Relaxed crystal structures

Ag2CdZn3In2S8 (P1), relaxed in r2SCAN:
{"group": "P1", "cell": {"a": 6.56, "b": 6.909, "c": 8.003, "alpha": 90.09, "beta": 90, "gamma": 89.86}, "sites": [["Ag", "1a", 0, 0, 0], ["Ag", "1a", 0.487, 0.3259, 0.5168], ["Cd", "1a", 0.9864, 0.5098, 0.2596], ["Zn", "1a", 0.4866, 0.8372, 0.2584], ["Zn", "1a", 0.4831, 0.8292, 0.7587], ["Zn", "1a", 0.9838, 0.5069, 0.7601], ["In", "1a", 0.4869, 0.3414, 1.0034], ["In", "1a", 0.9844, 0.9952, 0.5168], ["S", "1a", 0.3634, 0.9755, 0.5104], ["S", "1a", 0.3413, 0.5185, 0.7627], ["S", "1a", 0.3742, 0.5162, 0.2569], ["S", "1a", 0.3837, -0.0053, 0.0073], ["S", "1a", 0.864, 0.3475, 0.9948], ["S", "1a", 0.8424, 0.8497, 0.2613], ["S", "1a", 0.8413, 0.8163, 0.7564], ["S", "1a", 0.8752, 0.3366, 0.5243]]}

CdZn3Au2Ga2S8 (P1), relaxed in r2SCAN:
{"group": "P1", "cell": {"a": 6.403, "b": 6.651, "c": 7.973, "alpha": 89.48, "beta": 89.58, "gamma": 89.76}, "sites": [["Au", "1a", 0, 0, 0], ["Au", "1a", 0.4472, 0.3237, 0.636], ["Cd", "1a", 0.9285, 0.548, 0.3261], ["Zn", "1a", 0.4345, 0.8695, 0.3405], ["Zn", "1a", 0.4027, 0.8794, 0.8402], ["Zn", "1a", 0.9217, 0.5294, 0.8375], ["Ga", "1a", 0.4312, 0.3949, 1.0862], ["Ga", "1a", 0.9155, 1.0289, 0.5788], ["S", "1a", 0.276, 1.004, 0.5823], ["S", "1a", 0.2891, 0.5428, 0.8522], ["S", "1a", 0.3248, 0.5381, 0.3284], ["S", "1a", 0.3376, 0.056, 0.0941], ["S", "1a", 0.7842, 0.3776, 1.0721], ["S", "1a", 0.7944, 0.9052, 0.3366], ["S", "1a", 0.7748, 0.8562, 0.8062], ["S", "1a", 0.8221, 0.3589, 0.5965]]}

Ag2CdZn3Ga2Se8 (P1), relaxed in r2SCAN:
{"group": "P1", "cell": {"a": 6.74, "b": 7.022, "c": 8.292, "alpha": 90.1, "beta": 90.02, "gamma": 89.88}, "sites": [["Ag", "1a", 0, 0, 0], ["Ag", "1a", 0.4885, 0.3163, 0.5158], ["Cd", "1a", 0.9911, 0.499, 0.2613], ["Zn", "1a", 0.4898, 0.8369, 0.2559], ["Zn", "1a", 0.4875, 0.83, 0.7591], ["Zn", "1a", 0.989, 0.4972, 0.7584], ["Ga", "1a", 0.4897, 0.342, 1.0043], ["Ga", "1a", 0.9858, 0.9857, 0.5137], ["Se", "1a", 0.3463, 0.9655, 0.5089], ["Se", "1a", 0.3546, 0.5034, 0.7719], ["Se", "1a", 0.3842, 0.5012, 0.2474], ["Se", "1a", 0.3882, 0.0087, 0.0064], ["Se", "1a", 0.8473, 0.3479, 0.9957], ["Se", "1a", 0.8542, 0.8515, 0.2695], ["Se", "1a", 0.8545, 0.8215, 0.7452], ["Se", "1a", 0.8807, 0.3135, 0.5233]]}

Cu2CdZn3Ga2S8 (P1), relaxed in r2SCAN:
{"group": "P1", "cell": {"a": 6.272, "b": 6.59, "c": 7.642, "alpha": 90.07, "beta": 90.06, "gamma": 90}, "sites": [["Cu", "1a", 0, 0, 0], ["Cu", "1a", 0.4919, 0.3231, 0.5125], ["Cd", "1a", 0.9977, 0.4988, 0.2577], ["Zn", "1a", 0.4951, 0.8416, 0.2551], ["Zn", "1a", 0.4938, 0.8335, 0.757], ["Zn", "1a", 0.9952, 0.4969, 0.7562], ["Ga", "1a", 0.4951, 0.3341, 1.0015], ["Ga", "1a", 0.9915, 0.9958, 0.5125], ["S", "1a", 0.3586, 0.9962, 0.5078], ["S", "1a", 0.3684, 0.4968, 0.7566], ["S", "1a", 0.4004, 0.4958, 0.2562], ["S", "1a", 0.3651, 0.0072, 0.0047], ["S", "1a", 0.8583, 0.3216, 0.9915], ["S", "1a", 0.8675, 0.8606, 0.2564], ["S", "1a", 0.8692, 0.83, 0.7567], ["S", "1a", 0.8583, 0.3161, 0.5217]]}
